Relaxed structures from a DFT study of Mo((CH3)3CNH)((CH3)3CN)(NH3) adsorbed on Mo/N-terminated β-Mo2N(001)

They can include metastable forms and reference structures, such as a clean host or a free molecule. Learned potentials proposed many of the starting structures, and made any amorphous part.

A slab (C8H22Mo109N57), relaxed in rev-vdW-DF2 with the first 108 atoms held:
196
Lattice="12.7318 0 0 0 12.7318 0 0 0 27.5" pbc="T T F"
Mo 2.132 0 6
Mo 6.376 0 6
Mo 10.62 0 6
Mo 2.132 4.244 6
Mo 6.376 4.244 6
Mo 10.62 4.244 6
Mo 2.132 8.488 6
Mo 6.376 8.488 6
Mo 10.62 8.488 6
N 0.01 0 6.094
N 4.254 0 6.094
N 8.498 0 6.094
N 0.01 4.244 6.094
N 4.254 4.244 6.094
N 8.498 4.244 6.094
N 0.01 8.488 6.094
N 4.254 8.488 6.094
N 8.498 8.488 6.094
Mo 0.01 2.122 6.189
Mo 4.254 2.122 6.189
Mo 8.498 2.122 6.189
Mo 0.01 6.366 6.189
Mo 4.254 6.366 6.189
Mo 8.498 6.366 6.189
Mo 0.01 10.61 6.189
Mo 4.254 10.61 6.189
Mo 8.498 10.61 6.189
Mo 2.132 2.122 7.997
Mo 6.376 2.122 7.997
Mo 10.62 2.122 7.997
Mo 2.132 6.366 7.997
Mo 6.376 6.366 7.997
Mo 10.62 6.366 7.997
Mo 2.132 10.61 7.997
Mo 6.376 10.61 7.997
Mo 10.62 10.61 7.997
N 2.132 0 8.091
N 6.376 0 8.091
N 10.62 0 8.091
N 2.132 4.244 8.091
N 6.376 4.244 8.091
N 10.62 4.244 8.091
N 2.132 8.488 8.091
N 6.376 8.488 8.091
N 10.62 8.488 8.091
Mo 0.01 0 8.185
Mo 4.254 0 8.185
Mo 8.498 0 8.185
Mo 0.01 4.244 8.185
Mo 4.254 4.244 8.185
Mo 8.498 4.244 8.185
Mo 0.01 8.488 8.185
Mo 4.254 8.488 8.185
Mo 8.498 8.488 8.185
Mo 0.01 2.122 9.993
Mo 4.254 2.122 9.993
Mo 8.498 2.122 9.993
Mo 0.01 6.366 9.993
Mo 4.254 6.366 9.993
Mo 8.498 6.366 9.993
Mo 0.01 10.61 9.993
Mo 4.254 10.61 9.993
Mo 8.498 10.61 9.993
N 2.132 2.122 10.088
N 6.376 2.122 10.088
N 10.62 2.122 10.088
N 2.132 6.366 10.088
N 6.376 6.366 10.088
N 10.62 6.366 10.088
N 2.132 10.61 10.088
N 6.376 10.61 10.088
N 10.62 10.61 10.088
Mo 2.132 0 10.182
Mo 6.376 0 10.182
Mo 10.62 0 10.182
Mo 2.132 4.244 10.182
Mo 6.376 4.244 10.182
Mo 10.62 4.244 10.182
Mo 2.132 8.488 10.182
Mo 6.376 8.488 10.182
Mo 10.62 8.488 10.182
Mo 0.01 0 11.99
Mo 4.254 0 11.99
Mo 8.498 0 11.99
Mo 0.01 4.244 11.99
Mo 4.254 4.244 11.99
Mo 8.498 4.244 11.99
Mo 0.01 8.488 11.99
Mo 4.254 8.488 11.99
Mo 8.498 8.488 11.99
N 0.01 2.122 12.084
N 4.254 2.122 12.084
N 8.498 2.122 12.084
N 0.01 6.366 12.084
N 4.254 6.366 12.084
N 8.498 6.366 12.084
N 0.01 10.61 12.084
N 4.254 10.61 12.084
N 8.498 10.61 12.084
Mo 2.132 2.122 12.178
Mo 6.376 2.122 12.178
Mo 10.62 2.122 12.178
Mo 2.132 6.366 12.178
Mo 6.376 6.366 12.178
Mo 10.62 6.366 12.178
Mo 2.132 10.61 12.178
Mo 6.376 10.61 12.178
Mo 10.62 10.61 12.178
N 0.009 0.007 14.044
N 4.251 4.25 14.043
N 8.502 4.25 14.039
N 0.01 8.504 14.033
N 4.25 8.486 14.047
Mo 2.135 0.002 14.138
N 4.256 0.005 14.055
Mo 6.377 0.002 14.146
N 8.495 0.003 14.054
Mo 10.615 0 14.136
N 0.008 4.24 14.059
Mo 2.118 4.224 14.126
Mo 10.631 4.221 14.139
Mo 6.377 4.254 14.149
Mo 2.111 8.523 14.105
Mo 6.375 8.477 14.149
N 8.507 8.484 14.055
Mo 0.022 6.379 14.248
Mo 4.313 6.371 14.246
Mo 10.646 8.496 14.157
Mo 0.012 2.119 14.255
Mo 4.237 2.13 14.264
Mo 8.513 2.127 14.264
Mo 8.447 6.371 14.254
Mo 0.012 10.623 14.255
Mo 4.227 10.615 14.256
Mo 8.525 10.61 14.258
Mo 0.01 0.004 16.037
Mo 2.127 2.117 15.972
Mo 6.371 2.108 15.967
Mo 10.614 2.107 15.975
Mo 6.377 6.376 15.952
Mo 4.291 8.521 16.042
Mo 2.138 10.616 15.975
Mo 6.375 10.622 15.961
Mo 10.612 10.608 15.987
Mo 4.239 0.004 16.052
Mo 8.507 -0.001 16.052
Mo 8.481 4.234 16.059
Mo 0.009 4.342 16.087
Mo 4.255 4.251 16.058
Mo 10.617 6.328 16.062
Mo 2.13 6.359 16.081
Mo 0.018 8.358 16.138
Mo 8.458 8.528 16.053
N 2.17 8.553 16.23
N 2.123 0.004 16.307
N 2.137 4.192 16.252
N 6.371 4.242 16.3
N 10.605 4.184 16.258
N 6.374 8.491 16.344
N 10.577 8.528 16.284
N 6.374 12.728 16.3
N 10.626 12.726 16.302
Mo 0.04 6.616 17.913
H 4.48 5.247 18.021
N 1.919 6.359 18.142
H 8.911 3.99 18.17
N 10.645 6.414 18.243
H 8.059 5.633 18.297
H 10.242 7.356 18.372
H 3.249 3.993 18.58
H 4.31 7.572 18.608
H 11.284 3.817 18.826
C 8.698 4.891 18.804
C 3.814 4.897 18.85
C 2.869 6.058 19.22
C 10.013 5.532 19.281
C 3.713 7.313 19.502
H 11.903 8.735 19.544
H 8.13 4.469 19.649
C 10.986 4.425 19.694
H 4.486 4.646 19.686
N 12.656 8.065 19.733
H 3.079 8.179 19.745
H 0.798 8.598 19.696
H 11.898 4.85 20.144
H 8.973 7.21 20.224
H 1.481 4.759 20.285
H 4.411 7.142 20.338
H 10.518 3.76 20.438
C 2.122 5.627 20.497
C 9.671 6.404 20.502
H 12.533 7.717 20.691
H 1.5 6.44 20.895
H 10.576 6.858 20.931
H 2.837 5.345 21.285
H 9.197 5.801 21.291

A slab (C8H22Mo109N57), relaxed in rev-vdW-DF2 with the first 108 atoms held:
196
Lattice="12.7318 0 0 0 12.7318 0 0 0 27.5" pbc="T T F"
Mo 2.132 0 6
Mo 6.376 0 6
Mo 10.62 0 6
Mo 2.132 4.244 6
Mo 6.376 4.244 6
Mo 10.62 4.244 6
Mo 2.132 8.488 6
Mo 6.376 8.488 6
Mo 10.62 8.488 6
N 0.01 0 6.094
N 4.254 0 6.094
N 8.498 0 6.094
N 0.01 4.244 6.094
N 4.254 4.244 6.094
N 8.498 4.244 6.094
N 0.01 8.488 6.094
N 4.254 8.488 6.094
N 8.498 8.488 6.094
Mo 0.01 2.122 6.189
Mo 4.254 2.122 6.189
Mo 8.498 2.122 6.189
Mo 0.01 6.366 6.189
Mo 4.254 6.366 6.189
Mo 8.498 6.366 6.189
Mo 0.01 10.61 6.189
Mo 4.254 10.61 6.189
Mo 8.498 10.61 6.189
Mo 2.132 2.122 7.997
Mo 6.376 2.122 7.997
Mo 10.62 2.122 7.997
Mo 2.132 6.366 7.997
Mo 6.376 6.366 7.997
Mo 10.62 6.366 7.997
Mo 2.132 10.61 7.997
Mo 6.376 10.61 7.997
Mo 10.62 10.61 7.997
N 2.132 0 8.091
N 6.376 0 8.091
N 10.62 0 8.091
N 2.132 4.244 8.091
N 6.376 4.244 8.091
N 10.62 4.244 8.091
N 2.132 8.488 8.091
N 6.376 8.488 8.091
N 10.62 8.488 8.091
Mo 0.01 0 8.185
Mo 4.254 0 8.185
Mo 8.498 0 8.185
Mo 0.01 4.244 8.185
Mo 4.254 4.244 8.185
Mo 8.498 4.244 8.185
Mo 0.01 8.488 8.185
Mo 4.254 8.488 8.185
Mo 8.498 8.488 8.185
Mo 0.01 2.122 9.993
Mo 4.254 2.122 9.993
Mo 8.498 2.122 9.993
Mo 0.01 6.366 9.993
Mo 4.254 6.366 9.993
Mo 8.498 6.366 9.993
Mo 0.01 10.61 9.993
Mo 4.254 10.61 9.993
Mo 8.498 10.61 9.993
N 2.132 2.122 10.088
N 6.376 2.122 10.088
N 10.62 2.122 10.088
N 2.132 6.366 10.088
N 6.376 6.366 10.088
N 10.62 6.366 10.088
N 2.132 10.61 10.088
N 6.376 10.61 10.088
N 10.62 10.61 10.088
Mo 2.132 0 10.182
Mo 6.376 0 10.182
Mo 10.62 0 10.182
Mo 2.132 4.244 10.182
Mo 6.376 4.244 10.182
Mo 10.62 4.244 10.182
Mo 2.132 8.488 10.182
Mo 6.376 8.488 10.182
Mo 10.62 8.488 10.182
Mo 0.01 0 11.99
Mo 4.254 0 11.99
Mo 8.498 0 11.99
Mo 0.01 4.244 11.99
Mo 4.254 4.244 11.99
Mo 8.498 4.244 11.99
Mo 0.01 8.488 11.99
Mo 4.254 8.488 11.99
Mo 8.498 8.488 11.99
N 0.01 2.122 12.084
N 4.254 2.122 12.084
N 8.498 2.122 12.084
N 0.01 6.366 12.084
N 4.254 6.366 12.084
N 8.498 6.366 12.084
N 0.01 10.61 12.084
N 4.254 10.61 12.084
N 8.498 10.61 12.084
Mo 2.132 2.122 12.178
Mo 6.376 2.122 12.178
Mo 10.62 2.122 12.178
Mo 2.132 6.366 12.178
Mo 6.376 6.366 12.178
Mo 10.62 6.366 12.178
Mo 2.132 10.61 12.178
Mo 6.376 10.61 12.178
Mo 10.62 10.61 12.178
N 8.5 0.003 14.028
Mo 10.611 0.035 14.05
N 8.496 4.241 14.041
N 8.501 8.485 14.037
N 0.009 12.722 14.047
Mo 6.396 0 14.139
N 0.01 4.242 14.055
Mo 2.134 4.247 14.14
N 4.259 4.243 14.062
Mo 10.627 4.237 14.133
N 0.006 8.492 14.054
N 4.261 8.489 14.063
Mo 10.6 8.463 14.108
N 4.252 12.728 14.058
Mo 6.372 4.242 14.166
Mo 2.125 8.498 14.158
Mo 6.406 8.494 14.168
Mo 0.106 10.605 14.227
Mo 8.448 10.619 14.248
Mo 2.128 12.716 14.159
Mo 4.268 2.119 14.262
Mo 8.512 2.115 14.259
Mo 12.722 2.116 14.258
Mo 4.259 6.362 14.261
Mo 8.513 6.358 14.26
Mo 12.713 6.368 14.262
Mo 4.219 10.604 14.252
Mo 0.07 0.002 16.05
Mo 2.134 2.126 15.962
Mo 6.388 2.115 15.978
Mo 10.641 2.111 15.962
Mo 8.519 4.231 16.022
Mo 2.13 6.357 15.967
Mo 6.386 6.355 15.975
Mo 10.637 6.367 15.974
Mo 2.123 10.605 15.983
Mo 6.457 10.606 16.028
Mo 4.222 0.008 16.053
Mo 4.238 4.236 16.059
Mo 12.727 4.236 16.053
Mo 0.043 8.478 16.06
Mo 4.207 8.46 16.056
Mo 8.415 8.551 16.144
Mo 10.509 10.626 16.112
N 10.67 0.038 16.16
N 10.64 8.439 16.228
Mo 8.465 12.663 16.164
N 6.329 0.003 16.262
N 2.12 4.241 16.299
N 6.381 4.236 16.316
N 10.618 4.239 16.315
N 2.126 8.487 16.349
N 6.298 8.471 16.292
N 2.147 12.727 16.352
Mo 8.976 10.6 17.98
H 7.206 2.151 18.16
H 6.325 6.706 18.175
N 8.574 12.461 18.207
N 8.64 8.476 18.313
H 9.543 7.984 18.411
H 7.92 5.889 18.525
H 9.632 2.179 18.551
H 6.005 9.102 18.732
H 6.151 0.83 18.818
C 7.141 6.554 18.925
C 7.013 1.479 19.029
C 8.279 0.65 19.31
H 11.24 9.636 19.274
C 7.726 7.911 19.353
C 9.481 1.595 19.479
C 6.582 8.884 19.643
N 10.6 10.375 19.593
H 11.149 11.241 19.587
H 10.405 1.031 19.677
H 6.642 6.05 19.768
H 6.768 2.132 19.881
H 6.969 9.836 20.039
H 9.313 2.305 20.305
H 5.898 8.456 20.392
H 9.393 7.013 20.455
H 7.181 11.936 20.518
C 8.538 7.683 20.641
H 10.335 10.165 20.562
C 8.047 12.606 20.619
H 8.931 12.006 20.884
H 8.917 8.639 21.034
H 7.912 7.229 21.423
H 7.851 0.565 21.453

A slab (C8H22Mo109N57), relaxed in rev-vdW-DF2 with the first 108 atoms held:
196
Lattice="12.7318 0 0 0 12.7318 0 0 0 27.5" pbc="T T F"
Mo 2.132 0 6
Mo 6.376 0 6
Mo 10.62 0 6
Mo 2.132 4.244 6
Mo 6.376 4.244 6
Mo 10.62 4.244 6
Mo 2.132 8.488 6
Mo 6.376 8.488 6
Mo 10.62 8.488 6
N 0.01 0 6.094
N 4.254 0 6.094
N 8.498 0 6.094
N 0.01 4.244 6.094
N 4.254 4.244 6.094
N 8.498 4.244 6.094
N 0.01 8.488 6.094
N 4.254 8.488 6.094
N 8.498 8.488 6.094
Mo 0.01 2.122 6.189
Mo 4.254 2.122 6.189
Mo 8.498 2.122 6.189
Mo 0.01 6.366 6.189
Mo 4.254 6.366 6.189
Mo 8.498 6.366 6.189
Mo 0.01 10.61 6.189
Mo 4.254 10.61 6.189
Mo 8.498 10.61 6.189
Mo 2.132 2.122 7.997
Mo 6.376 2.122 7.997
Mo 10.62 2.122 7.997
Mo 2.132 6.366 7.997
Mo 6.376 6.366 7.997
Mo 10.62 6.366 7.997
Mo 2.132 10.61 7.997
Mo 6.376 10.61 7.997
Mo 10.62 10.61 7.997
N 2.132 0 8.091
N 6.376 0 8.091
N 10.62 0 8.091
N 2.132 4.244 8.091
N 6.376 4.244 8.091
N 10.62 4.244 8.091
N 2.132 8.488 8.091
N 6.376 8.488 8.091
N 10.62 8.488 8.091
Mo 0.01 0 8.185
Mo 4.254 0 8.185
Mo 8.498 0 8.185
Mo 0.01 4.244 8.185
Mo 4.254 4.244 8.185
Mo 8.498 4.244 8.185
Mo 0.01 8.488 8.185
Mo 4.254 8.488 8.185
Mo 8.498 8.488 8.185
Mo 0.01 2.122 9.993
Mo 4.254 2.122 9.993
Mo 8.498 2.122 9.993
Mo 0.01 6.366 9.993
Mo 4.254 6.366 9.993
Mo 8.498 6.366 9.993
Mo 0.01 10.61 9.993
Mo 4.254 10.61 9.993
Mo 8.498 10.61 9.993
N 2.132 2.122 10.088
N 6.376 2.122 10.088
N 10.62 2.122 10.088
N 2.132 6.366 10.088
N 6.376 6.366 10.088
N 10.62 6.366 10.088
N 2.132 10.61 10.088
N 6.376 10.61 10.088
N 10.62 10.61 10.088
Mo 2.132 0 10.182
Mo 6.376 0 10.182
Mo 10.62 0 10.182
Mo 2.132 4.244 10.182
Mo 6.376 4.244 10.182
Mo 10.62 4.244 10.182
Mo 2.132 8.488 10.182
Mo 6.376 8.488 10.182
Mo 10.62 8.488 10.182
Mo 0.01 0 11.99
Mo 4.254 0 11.99
Mo 8.498 0 11.99
Mo 0.01 4.244 11.99
Mo 4.254 4.244 11.99
Mo 8.498 4.244 11.99
Mo 0.01 8.488 11.99
Mo 4.254 8.488 11.99
Mo 8.498 8.488 11.99
N 0.01 2.122 12.084
N 4.254 2.122 12.084
N 8.498 2.122 12.084
N 0.01 6.366 12.084
N 4.254 6.366 12.084
N 8.498 6.366 12.084
N 0.01 10.61 12.084
N 4.254 10.61 12.084
N 8.498 10.61 12.084
Mo 2.132 2.122 12.178
Mo 6.376 2.122 12.178
Mo 10.62 2.122 12.178
Mo 2.132 6.366 12.178
Mo 6.376 6.366 12.178
Mo 10.62 6.366 12.178
Mo 2.132 10.61 12.178
Mo 6.376 10.61 12.178
Mo 10.62 10.61 12.178
N 8.497 0.013 14.032
N 8.498 4.25 14.043
N 4.258 8.492 14.041
Mo 6.397 0.036 14.111
N 0.012 4.243 14.055
Mo 2.131 4.243 14.145
N 4.252 4.246 14.054
Mo 6.373 4.247 14.136
Mo 10.624 4.244 14.136
N 0.005 8.495 14.052
Mo 6.389 8.47 14.112
N 8.5 8.484 14.06
N 0.002 12.727 14.052
N 4.256 12.728 14.05
Mo 10.592 0.003 14.151
Mo 2.141 8.5 14.151
Mo 10.602 8.48 14.154
Mo 4.191 10.614 14.247
Mo 8.498 10.618 14.249
Mo 2.128 12.721 14.155
Mo 4.277 2.123 14.257
Mo 8.493 2.135 14.254
Mo 12.718 2.119 14.259
Mo 4.275 6.371 14.264
Mo 8.498 6.362 14.257
Mo 12.728 6.366 14.26
Mo 0.055 10.61 14.251
Mo 4.222 0.024 16.046
Mo 2.136 2.133 15.964
Mo 6.37 2.132 15.976
Mo 10.62 2.12 15.982
Mo 8.497 4.244 16.037
Mo 2.131 6.351 15.966
Mo 6.384 6.364 15.969
Mo 10.629 6.352 15.98
Mo 0.026 8.458 16.045
Mo 2.132 10.613 15.954
Mo 0.036 0.027 16.053
Mo -0.001 4.24 16.053
Mo 4.267 4.242 16.051
Mo 4.238 8.49 16.059
Mo 8.518 8.576 16.09
Mo 6.378 10.591 16.079
Mo 10.629 10.598 16.081
Mo 8.48 12.603 16.13
N 6.334 0.069 16.239
N 6.371 8.435 16.229
N 2.131 0 16.339
N 10.65 0.045 16.276
N 2.133 4.24 16.299
N 10.613 4.238 16.302
N 6.383 4.251 16.305
N 10.646 8.431 16.288
N 2.127 8.481 16.314
Mo 8.441 10.864 17.929
H 4.016 9.477 18.042
N 6.57 10.575 18.132
H 0.432 9.844 18.227
H 10.46 9.382 18.321
N 10.523 10.411 18.286
H 0.064 12.217 18.344
H 5.238 8.166 18.49
C 4.701 9.067 18.827
H 4.25 11.772 18.823
H 11.257 0.17 18.946
C 12.706 9.768 19.234
C 5.682 10.183 19.234
C 12.054 12.181 19.173
H 7.65 0.31 19.349
C 11.531 10.753 19.338
H 12.372 8.73 19.398
H 9.264 0.304 19.627
H 4.054 8.776 19.669
C 4.866 11.413 19.668
N 8.428 12.446 19.652
H 0.758 9.997 19.973
H 5.52 12.24 19.982
H 7.134 8.795 20.075
H 12.596 12.512 20.073
C 6.516 9.642 20.411
H 4.194 11.164 20.505
H 8.261 12.178 20.629
C 10.91 10.573 20.738
H 10.412 9.594 20.811
H 7.181 10.413 20.826
H 10.174 11.352 20.968
H 5.862 9.295 21.226
H 11.691 10.619 21.512

A slab (C8H22Mo109N57), relaxed in rev-vdW-DF2 with the first 108 atoms held:
196
Lattice="12.7318 0 0 0 12.7318 0 0 0 27.5" pbc="T T F"
Mo 2.132 0 6
Mo 6.376 0 6
Mo 10.62 0 6
Mo 2.132 4.244 6
Mo 6.376 4.244 6
Mo 10.62 4.244 6
Mo 2.132 8.488 6
Mo 6.376 8.488 6
Mo 10.62 8.488 6
N 0.01 0 6.094
N 4.254 0 6.094
N 8.498 0 6.094
N 0.01 4.244 6.094
N 4.254 4.244 6.094
N 8.498 4.244 6.094
N 0.01 8.488 6.094
N 4.254 8.488 6.094
N 8.498 8.488 6.094
Mo 0.01 2.122 6.189
Mo 4.254 2.122 6.189
Mo 8.498 2.122 6.189
Mo 0.01 6.366 6.189
Mo 4.254 6.366 6.189
Mo 8.498 6.366 6.189
Mo 0.01 10.61 6.189
Mo 4.254 10.61 6.189
Mo 8.498 10.61 6.189
Mo 2.132 2.122 7.997
Mo 6.376 2.122 7.997
Mo 10.62 2.122 7.997
Mo 2.132 6.366 7.997
Mo 6.376 6.366 7.997
Mo 10.62 6.366 7.997
Mo 2.132 10.61 7.997
Mo 6.376 10.61 7.997
Mo 10.62 10.61 7.997
N 2.132 0 8.091
N 6.376 0 8.091
N 10.62 0 8.091
N 2.132 4.244 8.091
N 6.376 4.244 8.091
N 10.62 4.244 8.091
N 2.132 8.488 8.091
N 6.376 8.488 8.091
N 10.62 8.488 8.091
Mo 0.01 0 8.185
Mo 4.254 0 8.185
Mo 8.498 0 8.185
Mo 0.01 4.244 8.185
Mo 4.254 4.244 8.185
Mo 8.498 4.244 8.185
Mo 0.01 8.488 8.185
Mo 4.254 8.488 8.185
Mo 8.498 8.488 8.185
Mo 0.01 2.122 9.993
Mo 4.254 2.122 9.993
Mo 8.498 2.122 9.993
Mo 0.01 6.366 9.993
Mo 4.254 6.366 9.993
Mo 8.498 6.366 9.993
Mo 0.01 10.61 9.993
Mo 4.254 10.61 9.993
Mo 8.498 10.61 9.993
N 2.132 2.122 10.088
N 6.376 2.122 10.088
N 10.62 2.122 10.088
N 2.132 6.366 10.088
N 6.376 6.366 10.088
N 10.62 6.366 10.088
N 2.132 10.61 10.088
N 6.376 10.61 10.088
N 10.62 10.61 10.088
Mo 2.132 0 10.182
Mo 6.376 0 10.182
Mo 10.62 0 10.182
Mo 2.132 4.244 10.182
Mo 6.376 4.244 10.182
Mo 10.62 4.244 10.182
Mo 2.132 8.488 10.182
Mo 6.376 8.488 10.182
Mo 10.62 8.488 10.182
Mo 0.01 0 11.99
Mo 4.254 0 11.99
Mo 8.498 0 11.99
Mo 0.01 4.244 11.99
Mo 4.254 4.244 11.99
Mo 8.498 4.244 11.99
Mo 0.01 8.488 11.99
Mo 4.254 8.488 11.99
Mo 8.498 8.488 11.99
N 0.01 2.122 12.084
N 4.254 2.122 12.084
N 8.498 2.122 12.084
N 0.01 6.366 12.084
N 4.254 6.366 12.084
N 8.498 6.366 12.084
N 0.01 10.61 12.084
N 4.254 10.61 12.084
N 8.498 10.61 12.084
Mo 2.132 2.122 12.178
Mo 6.376 2.122 12.178
Mo 10.62 2.122 12.178
Mo 2.132 6.366 12.178
Mo 6.376 6.366 12.178
Mo 10.62 6.366 12.178
Mo 2.132 10.61 12.178
Mo 6.376 10.61 12.178
Mo 10.62 10.61 12.178
N 0.009 0.001 14.032
N 0.01 4.245 14.043
N 0.008 8.485 14.029
N 8.497 8.496 14.047
Mo 10.647 0.03 14.139
N 4.251 4.246 14.061
Mo 6.374 4.241 14.14
N 8.499 4.243 14.057
Mo 10.612 4.24 14.147
Mo 2.111 8.489 14.137
N 4.256 8.491 14.056
Mo 10.627 8.456 14.051
Mo 2.107 12.719 14.147
N 4.25 12.728 14.059
N 8.505 12.729 14.056
Mo 2.136 4.25 14.159
Mo 6.38 8.502 14.158
Mo 8.401 10.613 14.226
Mo 6.374 12.721 14.158
Mo 4.243 2.124 14.264
Mo 8.517 2.118 14.261
Mo 12.728 2.129 14.258
Mo -0.001 6.371 14.258
Mo 4.241 6.369 14.262
Mo 8.515 6.37 14.256
Mo 0.06 10.605 14.254
Mo 4.285 10.616 14.252
Mo 2.142 2.129 15.961
Mo 6.38 2.128 15.966
Mo 10.614 2.119 15.981
Mo 0 4.257 16.022
Mo 2.123 6.373 15.978
Mo 6.377 6.361 15.962
Mo 10.603 6.374 15.961
Mo 2.056 10.619 16.03
Mo 6.39 10.612 15.983
Mo 4.29 0.03 16.061
Mo 4.261 4.244 16.06
Mo 8.499 4.257 16.054
Mo 4.282 8.489 16.051
Mo 8.434 8.484 16.052
Mo 10.727 10.583 16.099
Mo 0.044 12.691 16.146
Mo 8.458 12.727 16.056
N 10.568 8.444 16.16
Mo 0.046 8.555 16.162
N 2.181 0.022 16.275
N 10.581 0.037 16.257
N 2.129 4.246 16.317
N 6.38 4.245 16.3
N 10.62 4.252 16.319
N 2.178 8.486 16.257
N 6.374 12.731 16.345
N 6.356 8.492 16.351
Mo 12.278 10.584 17.986
H 11.16 2.198 18.22
H 1.331 6.333 18.166
N 12.683 8.734 18.206
H 0.83 2.518 18.258
N 0.148 12.638 18.349
H 1.164 12.501 18.461
H 11.658 6.314 18.731
H 2.427 7.665 18.737
H 10.383 0.745 18.926
C 1.573 7.027 19.005
C 11.136 1.525 19.108
C 0.834 2.084 19.278
C 0.327 7.87 19.33
H 10.062 9.779 19.342
C 12.53 0.952 19.359
H 9.945 11.408 19.377
H 1.849 1.713 19.495
C 11.879 6.927 19.623
N 10.588 10.632 19.563
H 10.806 2.152 19.95
H 1.858 6.394 19.861
H 10.969 7.494 19.876
H 0.602 2.893 19.989
H 1.453 9.439 20.341
H 12.115 6.25 20.46
C 0.648 8.723 20.571
H 10.798 10.626 20.568
C 12.604 0.353 20.776
H 12.496 9.285 20.907
H 0.829 12.56 20.921
H 11.79 12.371 20.958
H 0.976 8.089 21.409
H 12.526 1.144 21.537
